Relaxed crystal structures

Ca2ZnN (Cmcm), relaxed in r2SCAN+rVV10:
{"group": "Cmcm", "cell": {"a": 3.523, "b": 18.878, "c": 4.818}, "sites": [["Ca", "4c", 0, 0.1107, 0.25], ["Ca", "4c", 0, 0.2828, 0.25], ["Zn", "4c", 0, 0.4718, 0.25], ["N", "4c", 0, 0.6948, 0.25]]}

LiCa2NiN2 (Pmmm), relaxed in r2SCAN+rVV10:
{"group": "Pmmm", "cell": {"a": 3.486, "b": 3.871, "c": 6.66}, "sites": [["Ca", "2q", 0, 0, 0.2518], ["Ni", "1f", 0.5, 0.5, 0], ["N", "1e", 0, 0.5, 0], ["Li", "1h", 0.5, 0.5, 0.5], ["N", "1d", 0.5, 0, 0.5]]}

LiCa2PtN2 (Pmmm), relaxed in r2SCAN+rVV10:
{"group": "Pmmm", "cell": {"a": 3.738, "b": 3.882, "c": 6.676}, "sites": [["Ca", "2q", 0, 0, 0.2565], ["Pt", "1f", 0.5, 0.5, 0], ["N", "1e", 0, 0.5, 0], ["Li", "1h", 0.5, 0.5, 0.5], ["N", "1d", 0.5, 0, 0.5]]}

Ca3CrN3 (P63/m), relaxed in r2SCAN+rVV10:
{"group": "P6_3/m", "cell": {"a": 7.279, "c": 4.912}, "sites": [["Ca", "6h", 0.3533, 0.2677, 0.25], ["Cr", "2c", "1/3", "2/3", 0.25], ["N", "6h", 0.3103, 0.89, 0.25]]}

Ca4NiN3 (Amm2), relaxed in r2SCAN+rVV10:
{"group": "Amm2", "cell": {"a": 4.821, "b": 3.507, "c": 17.349}, "sites": [["Ca", "2a", 0, 0, 0.155], ["Ca", "2a", 0, 0, 0.9697], ["Ca", "2b", 0.5, 0, 0.5395], ["Ca", "2b", 0.5, 0, 0.348], ["N", "2a", 0, 0, 0.5598], ["N", "2b", 0.5, 0, 0.9374], ["N", "2b", 0.5, 0, 0.2051], ["Ni", "2b", 0.5, 0, 0.7092]]}

Ca4PtN3 (Amm2), relaxed in r2SCAN+rVV10:
{"group": "Amm2", "cell": {"a": 4.78, "b": 3.719, "c": 17.624}, "sites": [["Ca", "2a", 0, 0, 0.155], ["Ca", "2a", 0, 0, 0.9741], ["Ca", "2b", 0.5, 0, 0.5398], ["Ca", "2b", 0.5, 0, 0.3554], ["N", "2a", 0, 0, 0.5605], ["N", "2b", 0.5, 0, 0.9412], ["N", "2b", 0.5, 0, 0.2128], ["Pt", "2b", 0.5, 0, 0.7157]]}

Ca4PdN3 (Amm2), relaxed in r2SCAN+rVV10:
{"group": "Amm2", "cell": {"a": 4.76, "b": 3.745, "c": 17.439}, "sites": [["Ca", "2a", 0, 0, 0.155], ["Ca", "2a", 0, 0, 0.9726], ["Ca", "2b", 0.5, 0, 0.5388], ["Ca", "2b", 0.5, 0, 0.3526], ["N", "2a", 0, 0, 0.5595], ["N", "2b", 0.5, 0, 0.9386], ["N", "2b", 0.5, 0, 0.2106], ["Pd", "2b", 0.5, 0, 0.7136]]}

Ca4IrN3 (Amm2), relaxed in r2SCAN+rVV10:
{"group": "Amm2", "cell": {"a": 4.819, "b": 3.668, "c": 17.699}, "sites": [["Ca", "2a", 0, 0, 0.155], ["Ca", "2a", 0, 0, 0.9741], ["Ca", "2b", 0.5, 0, 0.54], ["Ca", "2b", 0.5, 0, 0.3558], ["N", "2a", 0, 0, 0.5598], ["N", "2b", 0.5, 0, 0.9422], ["N", "2b", 0.5, 0, 0.2134], ["Ir", "2b", 0.5, 0, 0.7148]]}

Ca4IrN3 (C2/m), relaxed in r2SCAN+rVV10:
{"group": "C2/m", "cell": {"a": 16.543, "b": 4.744, "c": 3.664, "beta": 96.28}, "sites": [["Ca", "4i", 0.2102, 0, 0.2293], ["Ca", "4i", 0.4038, 0, 0.3233], ["Ir", "2a", 0, 0, 0], ["N", "2c", 0, 0, 0.5], ["N", "4i", 0.3115, 0, 0.7801]]}

Ca4IrN3 (P21/m), relaxed in PBEsol:
{"group": "P2_1/m", "cell": {"a": 8.331, "b": 3.668, "c": 9.65, "beta": 106.84}, "sites": [["Ca", "2e", 0.071, 0.25, 0.1453], ["Ca", "2e", 0.1009, 0.25, 0.6477], ["Ca", "2e", 0.6877, 0.25, 0.0279], ["Ca", "2e", 0.7, 0.25, 0.5668], ["Ir", "2e", 0.494, 0.25, 0.2509], ["N", "2e", 0.1157, 0.25, 0.4007], ["N", "2e", 0.1282, 0.25, 0.9114], ["N", "2e", 0.5058, 0.25, 0.7488]]}

Ca4IrN3 (P21/m), relaxed in r2SCAN+rVV10:
{"group": "P2_1/m", "cell": {"a": 8.331, "b": 3.678, "c": 9.688, "beta": 106.91}, "sites": [["Ca", "2e", 0.0702, 0.25, 0.1452], ["Ca", "2e", 0.1027, 0.25, 0.6479], ["Ca", "2e", 0.6863, 0.25, 0.0266], ["Ca", "2e", 0.6997, 0.25, 0.5675], ["Ir", "2e", 0.4968, 0.25, 0.2519], ["N", "2e", 0.1157, 0.25, 0.4002], ["N", "2e", 0.1296, 0.25, 0.9124], ["N", "2e", 0.5032, 0.25, 0.7478]]}

Ca4IrN3 (P21/m), relaxed in r2SCAN:
{"group": "P2_1/m", "cell": {"a": 8.471, "b": 3.679, "c": 9.684, "beta": 106.63}, "sites": [["Ca", "2e", 0.0695, 0.25, 0.1446], ["Ca", "2e", 0.0965, 0.25, 0.6468], ["Ca", "2e", 0.6887, 0.25, 0.029], ["Ca", "2e", 0.6998, 0.25, 0.5662], ["Ir", "2e", 0.4926, 0.25, 0.2504], ["N", "2e", 0.1166, 0.25, 0.401], ["N", "2e", 0.1281, 0.25, 0.9111], ["N", "2e", 0.5076, 0.25, 0.7494]]}
